Relaxed structures: amorphous SiO2/HfO2 with an oxide layer of 50% Tc and 50% Y

Each slab has the added oxide between SiO2 below and HfO2 above. Learned potentials melted, quenched and relaxed it. DFT then relaxed only its middle, for up to 12 steps.

A slab (Hf24O116Si24Tc4Y4), relaxed in r2SCAN:
172
Lattice="10.5 0 0 0 10.5 0 0 0 31" pbc="T T F"
O 9.397 2.346 5.306
O 0.727 4.237 5.34
O 8.346 4.826 5.313
Si 9.644 3.925 5.708
O 1.41 1.772 5.776
O 10.32 10.194 5.797
O 6.551 6.678 5.92
O 3.377 3.662 5.984
Si 10.37 1.303 6.092
Si 1.814 3.294 6.186
O 2.364 9.515 6.301
Si 7.235 5.285 6.43
O 4.699 8.564 6.525
O 6.019 4.172 6.575
O 4.219 6.012 6.845
Si 0.819 9.331 6.752
Si 5.361 7.169 6.912
Si 4.443 4.417 6.968
O 0.429 7.787 7.08
O 9.6 4.135 7.295
Si 3.451 9.07 7.429
O 9.992 1.498 7.674
O 1.483 3.366 7.784
O 7.773 5.666 7.939
O 2.749 7.837 8.267
O 0.869 9.965 8.252
Si 0.24 4.218 8.414
Si 1.226 7.245 8.429
O 5.928 7.349 8.44
O 4.053 10.207 8.432
O 4.112 3.984 8.492
O 0.948 5.666 8.525
Si 10.428 0.563 8.927
Si 7.096 6.519 9.124
O 8.945 10.392 9.258
Si 4.648 0.314 9.831
O 6.296 0.446 9.839
O 10.178 3.639 9.801
O 0.601 7.818 9.815
O 3.813 1.777 9.944
O 8.095 7.491 9.907
Si 4.205 3.357 9.967
O 0.639 1.111 10.238
O 6.335 5.592 10.191
Si 7.853 0.31 10.369
O 5.689 3.221 10.649
O 3.25 4.33 10.85
O 8.438 1.709 10.983
Si 9.364 3.058 11.088
O 4.048 10.063 11.104
Si 6.638 4.387 11.212
O 8.205 4.173 11.307
Si 0.646 7.664 11.429
Si 8.127 8.013 11.444
O 7.909 9.626 11.504
Y 2.088 0.344 11.653
O 1.553 6.319 11.695
Si 2.881 5.44 11.996
O 9.587 7.529 11.991
O 1.276 8.953 12.122
O 4.157 6.458 12.219
O 6.849 7.387 12.257
O 10.301 3.13 12.406
O 6.144 4.86 12.686
Si 5.676 6.405 12.808
O 2.519 4.53 13.283
O 1.899 1.559 13.482
Hf 1.13 3.237 13.834
O 5.587 6.717 14.397
O 4.965 2.115 14.828
O 0.715 5.74 14.85
O 5.759 9.393 14.889
O 1.955 9.78 14.979
O 8.626 1.116 15.139
Si 5.451 7.93 15.394
Y 6.604 0.678 15.608
O 10.403 3.18 15.67
O 2.536 3.308 15.703
O 10.016 9.035 16.022
Si 9.586 1.882 16.121
Tc 4.221 3.019 16.116
O 4.133 7.764 16.301
Tc 1.019 9.714 16.348
O 4.842 4.544 16.433
Tc 0.638 6.205 16.459
O 0.44 0.957 16.622
O 6.645 7.699 16.618
O 1.549 7.704 16.772
O 6.388 2.452 16.948
O 9.529 6.408 16.871
O 3.814 2.054 17.494
O 1.412 5.076 17.535
O 7.782 9.959 17.544
O 8.863 2.075 17.618
Y 1.526 2.802 17.919
O 2.03 9.784 17.892
Si 7.458 2.937 18.027
O 5.306 9.736 18.038
Hf 3.643 8.227 18.134
O 7.934 4.446 18.204
Tc 6.902 8.542 18.171
O 7.988 7.421 18.984
O 5.486 7.608 19.141
O 2.807 3.78 19.371
O 2.935 6.852 19.422
O 0.411 1.515 19.48
O 7.081 2.283 19.514
O 0.029 4.051 19.497
Y 8.78 0.489 19.559
O 0.009 6.595 19.717
Hf 8.793 5.376 19.763
O 3.408 1.216 19.911
O 3.442 9.336 19.854
Hf 1.64 5.298 20.019
O 10.285 9.478 20.017
O 7.087 9.553 20.016
Hf 1.691 0.014 20.203
Hf 5.153 10.495 20.219
O 6.93 5.44 20.551
Hf 6.633 7.446 21.094
Hf 3.368 2.812 21.176
Hf 10.446 2.756 21.221
Hf 0.02 7.913 21.244
Hf 6.764 3.324 21.34
O 4.94 3.938 21.349
O 8.787 4.019 21.326
Hf 3.426 7.853 21.306
O 5.355 1.417 21.626
O 8.862 1.368 21.562
O 1.633 3.95 21.586
O 8.663 7.033 21.605
O 1.722 9.083 21.615
O 5.15 9.053 21.559
O 1.585 1.349 21.734
O 1.68 6.58 21.7
O 4.973 6.579 21.772
O 3.399 2.544 23.345
O 6.899 2.546 23.346
O 10.393 2.548 23.348
O 3.398 7.796 23.358
O 6.9 7.798 23.359
O 10.392 7.8 23.36
O 3.401 0.018 23.543
O 6.902 0.018 23.546
O 10.4 0.02 23.546
O 3.401 5.271 23.549
O 6.903 5.271 23.551
O 10.402 5.273 23.553
Hf 1.651 1.134 23.829
Hf 5.152 1.133 23.829
Hf 8.65 1.136 23.831
Hf 1.651 6.386 23.843
Hf 5.153 6.385 23.842
Hf 8.651 6.389 23.846
Hf 3.401 3.795 24.932
Hf 6.902 3.795 24.934
Hf 10.401 3.797 24.935
Hf 3.401 9.051 24.938
Hf 6.901 9.051 24.94
Hf 10.4 9.053 24.941
O 1.65 2.503 25.299
O 5.151 2.502 25.301
O 8.649 2.503 25.306
O 1.648 7.757 25.313
O 5.15 7.756 25.314
O 8.648 7.757 25.321
O 1.654 4.943 25.366
O 5.151 4.942 25.364
O 8.653 4.944 25.367
O 1.652 10.198 25.36
O 5.15 10.198 25.361
O 8.651 10.2 25.363

A slab (Hf24O116Si24Tc4Y4), relaxed in r2SCAN:
172
Lattice="10.5 0 0 0 10.5 0 0 0 31" pbc="T T F"
O 6.332 1.3 5.338
O 9.19 0.723 5.358
O 3.861 0.31 5.501
O 1.359 10.039 5.584
O 3.289 8.157 5.764
O 3.444 5.372 5.917
Si 7.74 1.018 6.112
Si 2.856 9.693 6.147
Si 10.483 0.13 6.229
Si 4.929 1.329 6.191
O 4.402 2.863 6.271
Si 3.821 6.833 6.544
O 5.456 6.79 6.561
O 7.414 4.981 6.83
O 1.947 3.514 6.917
Si 3.469 4.04 6.867
O 8.003 7.577 6.927
O 7.447 10.14 6.894
O 0.426 1.409 7.099
O 7.867 2.301 7.098
O 9.841 3.925 7.065
O 9.927 9.384 7.103
Si 6.879 6.454 7.255
Si 0.567 2.962 7.491
Si 8.284 3.799 7.526
Si 8.409 9.022 7.532
O 5.157 0.792 7.725
O 3.045 9.826 7.777
O 3.082 6.84 8.022
O 3.98 4.497 8.372
O 5.314 8.679 8.545
Si 4.472 10.071 8.55
O 6.716 6.516 8.875
O 0.556 2.949 9.109
O 8.104 3.951 9.118
O 8.279 9.181 9.124
Si 3.469 5.81 9.213
Si 5.744 7.544 9.653
O 2.25 5.369 10.128
O 4.091 10.272 10.137
O 4.524 6.617 10.158
O 7.031 0.543 10.593
Si 0.419 2.424 10.606
Si 7.621 9.51 10.563
Si 8.29 3.88 10.698
O 0.611 0.832 10.808
O 6.484 8.369 10.824
O 9.444 2.829 11.123
O 6.953 3.214 11.318
O 8.642 5.352 11.274
O 1.538 3.191 11.502
O 4.862 1.747 11.582
Si 6.498 1.711 11.616
Si 2.007 4.793 11.627
Si 4.128 0.28 11.672
O 8.678 9.386 11.753
O 0.703 5.656 12.064
Si 1.016 0.264 12.295
O 2.66 0.499 12.343
O 0.634 9.183 12.442
Si 9.664 5.666 12.506
O 3.271 4.638 12.559
O 5.035 9.991 12.787
Si 9.621 8.774 12.91
O 6.948 1.238 13.137
O 9.401 7.166 13.119
O 0.335 1.119 13.452
O 9.335 4.551 13.615
Y 2.89 2.851 13.705
Si 5.71 0.398 14.019
O 9.191 9.374 14.341
O 1.293 3.955 14.43
O 4.637 1.488 14.478
Y 8.855 1.129 14.602
Si 10.306 4.176 14.903
O 6.59 10.213 15.17
O 6.52 3.117 15.447
O 0.875 8.471 15.547
O 3.34 9.7 15.524
O 9.721 2.86 15.619
O 3.651 3.331 15.818
O 10.061 5.499 15.854
Y 9.189 7.652 15.889
O 6.994 6.877 15.964
Tc 5.171 2.732 16.399
Tc 1.884 9.606 16.35
O 1.126 0.666 16.453
O 4.339 6.378 16.613
O 8.472 1 16.764
O 5.3 1.137 17.115
Tc 5.79 6.943 17.218
O 1.194 4.109 17.327
Hf 7.061 10.289 17.299
O 8.455 8.88 17.523
O 10.284 6.986 17.721
Y 10.154 2.006 17.794
O 5.352 3.7 17.813
O 5.589 8.623 17.768
Tc 0.014 5.258 17.874
O 2.148 9.026 17.942
O 9.111 4.339 18.154
O 6.28 5.956 18.5
O 10.221 0.31 19.242
O 7.071 10.454 19.321
O 0.773 5.474 19.498
O 0.541 2.717 19.692
O 7.056 2.717 19.742
O 3.702 2.577 19.843
O 3.709 5.083 19.807
O 3.824 10.311 19.809
O 3.84 7.825 19.851
O 7.29 7.975 19.943
O 0.284 8.169 19.937
Hf 8.996 9.218 19.857
Hf 5.408 3.785 20.013
Hf 2.168 9.074 20.121
Hf 5.51 9.153 20.192
Hf 2.101 3.905 20.282
O 9.056 5.538 21.061
Hf 0.083 1.384 21.194
O 5.776 5.391 21.222
O 8.873 0.082 21.325
O 1.82 0.157 21.293
Hf 3.742 1.211 21.321
Hf 7.289 1.454 21.257
Hf 3.828 6.458 21.325
Hf 0.214 6.603 21.336
Hf 7.43 6.585 21.391
O 5.612 0.153 21.524
O 1.963 5.383 21.66
O 2.033 2.622 21.827
O 9.014 2.554 21.808
O 5.43 2.677 21.769
O 2.124 7.901 21.767
O 5.483 7.893 21.817
O 9.071 7.968 21.807
O 0.274 1.495 23.443
O 3.77 1.496 23.444
O 7.273 1.495 23.444
O 0.274 6.746 23.447
O 3.771 6.745 23.448
O 7.27 6.747 23.448
O 0.271 4.017 23.636
O 3.772 4.018 23.64
O 7.272 4.018 23.638
O 0.271 9.267 23.638
O 3.774 9.27 23.637
O 7.271 9.267 23.641
Hf 2.021 2.9 23.928
Hf 5.521 2.9 23.928
Hf 9.021 2.899 23.928
Hf 5.52 8.148 23.934
Hf 9.021 8.149 23.932
Hf 2.022 8.15 23.931
Hf 0.272 0.234 25.024
Hf 3.773 0.234 25.026
Hf 7.272 0.233 25.027
Hf 0.272 5.483 25.026
Hf 3.771 5.484 25.029
Hf 7.272 5.484 25.027
O 2.02 1.523 25.401
O 5.522 1.518 25.395
O 9.021 1.519 25.397
O 2.021 6.774 25.404
O 5.519 6.769 25.403
O 9.022 6.77 25.401
O 2.019 4.332 25.455
O 5.523 4.328 25.457
O 9.022 4.33 25.455
O 2.023 9.584 25.454
O 5.521 9.578 25.462
O 9.022 9.58 25.459

A slab (Hf24O116Si24Tc4Y4), relaxed in r2SCAN:
172
Lattice="10.5 0 0 0 10.5 0 0 0 31" pbc="T T F"
O 3.067 4.83 5.321
O 5.625 4.54 5.441
O 4.667 7.1 5.389
O 2.52 8.545 5.516
O 5.421 1.825 5.702
O 1.335 2.779 5.731
Si 4.436 5.567 5.835
O 4.965 9.688 5.834
O 0.708 10.421 5.774
O 0.04 7.7 5.851
O 9.241 5.176 5.962
Si 4.02 8.399 6.125
O 3.071 0.876 6.222
O 7.597 3.036 6.2
Si 1.106 8.886 6.234
Si 1.522 1.25 6.337
Si 5.995 3.208 6.306
Si 2.011 4.146 6.363
Si 4.64 0.647 6.468
Si 10.241 6.297 6.629
O 1.077 5.396 6.817
Si 8.636 4.002 6.931
O 4.352 5.691 7.456
O 9.753 3.099 7.672
O 2.792 3.655 7.716
O 5.402 3.393 7.83
O 3.855 8.33 7.755
O 1.115 1.322 7.881
O 1.316 8.785 7.86
O 9.558 6.74 8.048
O 5.012 0.699 8.052
O 7.817 4.798 8.087
Si 4.153 4.334 8.315
Si 10.461 2.067 8.69
Si 2.661 8.774 8.778
Si 8.626 5.834 9.017
O 3.088 10.163 9.448
Si 4.303 0.72 9.477
O 9.22 1.79 9.675
O 1.043 2.997 9.705
O 3.579 4.527 9.822
O 3.53 2.057 9.851
O 7.668 6.833 9.854
O 2.729 7.756 10.042
O 9.061 4.605 10.157
Si 2.551 3.273 10.295
O 5.598 0.536 10.432
Si 8.775 3.057 10.714
O 5.325 7.71 10.79
O 7.181 2.725 11.064
Si 6.908 7.482 11.137
Si 3.784 7.929 11.296
O 7.709 8.841 11.512
Si 6.133 1.544 11.595
O 9.611 0.12 11.909
O 2.637 3.368 11.94
O 1.604 1.172 12.044
O 9.759 2.745 11.979
O 3.502 9.18 12.23
O 4.732 1.982 12.296
O 3.368 6.568 12.254
O 7.022 6.5 12.443
Si 0.037 1.368 12.46
Si 8.216 10.012 12.493
O 7.035 0.645 12.617
Si 3.043 1.907 12.635
O 0.659 6.926 13.058
Tc 2.201 6.628 13.63
O 5.617 8.316 13.743
Si 6.371 6.939 13.87
O 8.52 9.588 14.049
O 3.171 1.228 14.072
O 10.408 1.34 14.077
O 5.247 5.639 14.188
Y 4.037 9.716 14.276
O 2.186 5.176 14.465
O 9.583 4.584 14.66
O 2.643 7.89 14.734
O 7.28 6.839 15.184
Hf 9.436 0.232 15.35
O 7.126 3.689 15.301
O 4.395 3.326 15.536
Tc 5.59 4.485 15.532
Tc 9.131 4.025 16.147
O 8.948 2.179 16.287
O 4.994 9.05 16.328
O 0.211 9.711 16.406
O 1.437 2.039 16.645
O 3.196 0.179 16.837
Y 7.046 8.263 16.767
O 7.96 10.346 16.83
O 8.284 5.219 16.964
O 5.523 5.289 17.006
O 0.209 4.134 17.103
Tc 2.342 1.326 17.844
O 2.087 7.92 17.978
Hf 3.949 8.955 17.983
O 6.341 2.232 18.05
Hf 8.104 1.338 18.167
O 9.005 7.868 18.162
Hf 0.145 9.075 18.254
O 3.535 2.404 18.527
O 5.626 7.894 18.491
O 8.925 3.213 18.718
Si 10.473 3.674 18.691
O 1.702 0.028 18.931
O 9.718 0.217 19.174
O 0.906 2.442 19.162
O 4.36 10.466 19.288
O 0.349 5.071 19.522
Hf 5.367 1.669 19.629
Hf 2.077 6.766 19.705
O 7.125 0.647 19.819
O 3.801 5.562 19.795
O 7.2 5.954 19.912
Hf 8.992 6.977 20.035
O 0.407 7.833 20.023
O 3.475 8.07 20.147
Hf 5.417 6.993 20.281
Hf 0.108 1.153 20.843
O 5.36 3.294 20.843
O 8.275 8.444 20.921
O 9.709 2.976 21.241
Y 7.365 4.325 21.355
O 5.665 8.591 21.408
Y 3.688 9.868 21.385
O 2.127 3.346 21.492
Hf 3.778 4.423 21.462
Hf 7.221 9.988 21.493
Hf 0.476 4.445 21.584
O 1.795 0.57 21.777
O 5.457 0.711 21.832
O 9.191 5.713 21.764
O 2.01 5.965 21.757
O 8.993 0.553 21.922
O 5.454 5.718 21.947
O 0.257 4.67 23.571
O 3.754 4.668 23.572
O 7.254 4.67 23.57
O 0.256 9.92 23.569
O 3.754 9.919 23.57
O 7.256 9.92 23.567
O 0.257 1.947 23.763
O 3.756 1.946 23.764
O 7.255 1.946 23.763
O 0.257 7.197 23.764
O 3.756 7.195 23.767
O 7.257 7.196 23.763
Hf 2.006 0.834 24.054
Hf 5.505 0.833 24.053
Hf 9.006 0.834 24.052
Hf 2.005 6.083 24.056
Hf 5.506 6.082 24.055
Hf 9.007 6.083 24.055
Hf 0.257 3.418 25.153
Hf 3.756 3.418 25.155
Hf 7.256 3.418 25.154
Hf 0.256 8.67 25.154
Hf 3.757 8.669 25.154
Hf 7.257 8.669 25.151
O 2.003 4.713 25.53
O 5.506 4.714 25.529
O 9.006 4.712 25.527
O 2.004 9.964 25.527
O 5.507 9.964 25.527
O 9.004 9.963 25.524
O 2.007 2.271 25.578
O 5.506 2.273 25.578
O 9.005 2.271 25.577
O 2.006 7.522 25.579
O 5.508 7.524 25.577
O 9.006 7.522 25.579

A slab (Hf24O116Si24Tc4Y4), relaxed in r2SCAN:
172
Lattice="10.5 0 0 0 10.5 0 0 0 31" pbc="T T F"
O 4.816 9.271 5.307
O 5.303 1.534 5.434
O 2.946 6.941 5.531
O 7.318 10.379 5.519
O 1.127 8.597 5.621
O 5.71 4.229 5.734
Si 5.718 0.02 5.881
O 1.994 0.681 5.951
O 5.503 6.865 6.015
Si 4.252 7.87 6.023
O 0.053 6.23 6.098
O 7.854 5.862 6.233
Si 1.434 7.113 6.216
O 9.991 10.393 6.225
Si 5.011 2.874 6.316
O 3.381 3.003 6.282
O 0.699 2.908 6.391
Si 1.025 9.971 6.45
Si 8.499 0.38 6.531
O 8.59 2.023 6.508
Si 6.28 5.552 6.522
Si 2.096 2.129 6.707
Si 9.253 5.872 7.066
Si 9.8 2.844 7.238
O 5.594 0.103 7.504
O 3.852 8.416 7.49
O 9.397 4.352 7.604
O 1.685 7.072 7.836
O 5.571 2.79 7.86
O 1.512 9.627 7.98
O 8.112 10.235 7.974
O 6.005 5.307 8.123
O 2.183 1.842 8.311
O 9.069 6.907 8.329
Si 2.499 8.381 8.372
O 10.091 1.973 8.575
Si 6.66 10.375 8.686
Si 5.738 3.947 8.999
Si 0.984 1.872 9.354
O 6.224 8.989 9.418
O 6.989 0.91 9.893
Si 9.43 7.022 9.903
O 4.418 4.159 10.012
O 2.724 8.441 9.983
O 6.933 3.621 10.058
O 1.044 0.526 10.193
O 0.356 7.672 10.205
O 1.025 3.14 10.339
O 9.441 5.545 10.58
O 8.373 8.016 10.55
Si 6.837 8.422 10.816
Si 1.569 8.17 11.124
Si 7.678 0.55 11.343
O 9.272 0.284 11.447
O 6.098 7.211 11.479
Si 0.374 0.308 11.635
Si 4.088 4.236 11.633
Si 6.961 3.364 11.665
O 6.918 9.715 11.842
Si 1.226 3.078 11.941
O 2.816 3.351 12.109
Si 9.42 5.139 12.147
O 1.051 9.409 12.072
O 7.401 1.907 12.17
O 2.05 7.055 12.174
O 5.509 3.706 12.304
O 7.939 4.439 12.39
O 4.004 5.612 12.434
O 0.83 1.602 12.53
O 0.156 4.14 12.539
O 9.405 6.372 13.138
Y 5.979 6.212 13.257
Si 2.848 6.73 13.586
O 4.301 7.323 14.137
O 2.184 5.406 14.388
O 7.93 10.281 14.455
O 1.953 7.837 14.587
O 7.194 7.542 14.813
Y 0.068 6.778 14.853
O 5.194 1.753 15.043
O 2.684 2.791 15.175
O 5.977 4.871 15.216
Tc 7.352 9.144 15.525
O 9.565 8.454 15.713
O 5.655 9.469 15.691
O 3.045 0.231 15.885
Y 3.554 8.467 15.946
Tc 3.848 1.762 16.019
Hf 2.361 4.705 16.247
O 8.479 5.428 16.291
O 9.052 2.594 16.401
Tc 6.857 5.137 16.666
O 0.666 5.664 16.733
O 3.494 6.287 16.721
O 0.177 0.439 17.089
O 3.901 3.509 17.086
O 7.857 9.564 17.188
O 1.134 3.074 17.34
Tc 10.23 2.083 17.47
O 6.14 6.44 17.558
Hf 9.968 8.973 17.551
O 4.582 1.27 17.701
O 6.684 3.745 17.658
O 4.233 8.51 18.135
O 1.276 8.252 18.183
O 9.17 7.301 18.403
Hf 4.107 6.578 18.601
Hf 0.37 6.05 18.758
Hf 4.83 3.057 18.876
O 2.318 5.414 19.015
O 9.632 2.095 19.07
Y 5.242 10.138 19.293
O 9.939 4.577 19.538
O 4.847 4.952 19.522
O 9.562 9.72 19.502
O 6.252 1.954 19.698
O 6.698 8.612 19.816
O 3.022 10.22 19.875
O 3.261 2.754 20.136
Hf 8.489 8.115 20.195
Hf 1.917 8.427 20.176
O 3.348 7.07 20.549
O 0.311 7.274 20.453
Hf 9.993 3.429 21.12
Hf 3.224 4.793 21.051
O 0.82 1.708 21.171
Hf 9.914 0.226 21.283
Hf 2.829 1.036 21.304
O 4.905 0.704 21.446
O 8.467 1.548 21.422
Hf 6.491 2.063 21.671
O 1.379 4.272 21.703
O 1.324 9.684 21.697
O 4.894 3.78 21.826
O 8.266 3.998 21.809
O 8.604 9.236 21.82
O 3.1 0.34 23.395
O 6.596 0.336 23.397
O 10.1 0.335 23.401
O 3.102 5.59 23.403
O 6.597 5.586 23.406
O 10.097 5.585 23.406
O 3.095 3.063 23.598
O 6.596 3.062 23.597
O 10.101 3.059 23.597
O 3.096 8.314 23.601
O 6.598 8.309 23.596
O 10.097 8.31 23.593
Hf 1.347 4.174 23.89
Hf 4.846 4.176 23.891
Hf 8.349 4.176 23.888
Hf 1.346 9.426 23.882
Hf 4.849 9.424 23.883
Hf 8.347 9.425 23.883
Hf 3.097 1.587 24.983
Hf 6.595 1.588 24.981
Hf 10.098 1.589 24.984
Hf 3.097 6.84 24.987
Hf 6.598 6.838 24.988
Hf 10.098 6.842 24.985
O 1.355 0.293 25.356
O 4.849 0.293 25.355
O 8.34 0.297 25.353
O 1.345 2.734 25.416
O 4.843 2.734 25.411
O 8.349 2.736 25.408
O 1.353 5.546 25.359
O 4.848 5.543 25.365
O 8.349 5.545 25.361
O 1.343 7.987 25.41
O 4.849 7.983 25.409
O 8.348 7.987 25.409

A slab (Hf24O116Si24Tc4Y4), relaxed in r2SCAN:
172
Lattice="10.5 0 0 0 10.5 0 0 0 31" pbc="T T F"
O 3.835 1.949 5.401
O 5.42 7.312 5.4
O 4.566 9.791 5.483
O 4.214 4.76 5.648
O 7.179 9.641 5.561
O 2.009 0.063 5.834
O 2.869 7.014 5.939
O 0.617 8.298 5.891
O 9.753 10.49 5.893
Si 3.579 0.453 6.044
O 0.619 5.64 6.027
Si 5.799 8.831 5.966
Si 4.319 6.324 6.143
Si 3.627 3.347 6.247
O 7.817 1.751 6.25
Si 8.202 0.136 6.373
O 2.006 3.444 6.424
Si 0.658 9.84 6.389
O 9.778 3.491 6.535
Si 1.352 7.005 6.487
Si 0.667 4.243 6.857
Si 8.435 2.931 7.235
O 3.978 0.544 7.622
O 4.425 3.103 7.643
O 5.976 8.555 7.559
O 4.625 6.351 7.746
O 7.401 4.099 7.758
O 0.725 9.852 7.998
O 8.092 10.269 7.968
O 1.272 7.04 8.121
Si 4.677 1.736 8.481
O 0.771 4.534 8.456
O 8.822 2.155 8.602
Si 5.634 7.336 8.572
O 6.238 1.427 8.805
Si 7.788 0.97 9.016
O 6.863 6.361 9.022
Si 6.899 4.705 9.197
Si 0.573 5.999 9.195
O 9.523 6.397 9.594
Si 0.997 9.544 9.591
O 5.369 4.464 9.684
O 3.993 1.966 9.919
O 5.306 8.132 9.934
O 2.289 8.612 9.915
O 10.184 8.845 10.284
O 1.305 0.45 10.367
O 7.653 3.816 10.39
O 3.62 6.265 10.405
O 7.934 0.995 10.618
O 1.226 6.304 10.642
Si 9.286 7.563 10.755
Si 2.489 7.316 10.906
O 7.744 7.996 10.896
Si 4.714 5.245 10.955
Si 7.487 2.439 11.296
Si 6.181 7.779 11.275
Si 4.317 2.441 11.435
O 0.712 2.887 11.39
Si 1.501 1.441 11.617
O 5.92 2.198 11.749
O 5.83 6.199 11.688
O 4.057 4.012 11.79
O 3.08 1.557 12.151
O 9.627 7.062 12.287
O 2.721 7.866 12.387
O 5.726 8.786 12.411
O 8.593 2.57 12.493
Si 10.227 2.585 12.699
O 0.484 1.1 12.898
Y 4.056 9.042 13.566
Si 8.976 6.771 13.741
O 10.437 3.592 13.923
O 8.012 5.487 13.886
O 4.976 2.637 14.206
O 8.45 8.149 14.434
O 10.147 6.296 14.856
O 4.042 0.391 15.09
Hf 9.104 4.367 15.137
O 6.762 0.619 15.24
O 5.601 8.536 15.166
O 1.564 10.047 15.236
O 3.299 7.804 15.359
Tc 5.992 2.184 15.461
O 7.23 3.423 15.556
Y 0.159 8.326 15.69
O 9.283 10.145 15.756
O 2.168 2.231 15.9
O 9.485 2.289 15.941
O 4.982 5.744 15.94
Hf 7.46 9.004 16.011
Tc 2.637 0.639 16.059
Tc 4.658 7.314 16.389
O 5.141 2.228 16.916
Tc 9.427 0.981 17.035
O 9.207 4.718 17.146
O 8.873 7.801 17.122
O 6.266 7.825 17.273
O 1.083 7.454 17.402
O 0.519 0.566 17.456
O 3.067 0.219 17.699
O 7.882 10.398 17.651
O 3.748 7.288 17.885
Hf 9.971 6.317 17.965
O 8.913 1.86 18.517
O 0.933 5.812 19.348
Y 7.633 4.036 19.384
O 6.123 5.599 19.385
Hf 2.18 7.514 19.355
Y 7.12 7.572 19.351
O 6.092 9.555 19.446
O 1.311 2.035 19.5
O 6.51 2.15 19.546
O 0.948 9.306 19.478
Hf 7.619 0.41 19.747
O 8.889 6.174 19.669
Hf 2.32 0.365 19.762
O 3.363 9.031 20.065
O 8.58 8.993 20.19
O 3.35 6.514 20.558
O 4.03 3.813 20.74
O 9.331 3.816 20.668
O 3.949 0.812 20.842
O 9.252 0.788 20.938
Hf 0.135 2.324 21.025
Hf 4.956 5.548 21.022
Hf 5.232 2.372 21.104
Hf 10.455 5.54 21.058
Hf 5.026 9.42 21.081
Hf 10.267 9.389 21.088
O 0.739 7.508 21.439
O 6.045 7.567 21.408
O 1.226 0.435 21.565
O 6.451 0.458 21.579
O 1.154 4.041 21.632
O 6.514 4.009 21.571
O 5.189 2.268 23.206
O 10.443 2.252 23.207
O 5.192 5.758 23.206
O 10.447 5.755 23.209
O 5.19 9.256 23.199
O 10.44 9.261 23.202
O 2.467 2.262 23.406
O 7.717 2.262 23.401
O 2.47 5.759 23.402
O 7.722 5.756 23.395
O 2.467 9.261 23.394
O 7.714 9.257 23.405
Hf 1.352 0.51 23.688
Hf 6.605 0.51 23.688
Hf 1.354 4.01 23.693
Hf 6.601 4.01 23.691
Hf 1.355 7.51 23.686
Hf 6.603 7.505 23.687
Hf 3.938 2.261 24.792
Hf 9.188 2.257 24.789
Hf 3.939 5.76 24.791
Hf 9.187 5.756 24.789
Hf 3.938 9.259 24.782
Hf 9.19 9.257 24.787
O 2.791 0.508 25.213
O 5.23 0.511 25.154
O 8.041 0.51 25.215
O 10.481 0.505 25.161
O 2.79 4.013 25.223
O 5.232 4.013 25.166
O 8.04 4.01 25.217
O 10.481 4.005 25.163
O 2.791 7.514 25.213
O 5.232 7.51 25.159
O 8.041 7.503 25.215
O 10.482 7.512 25.155
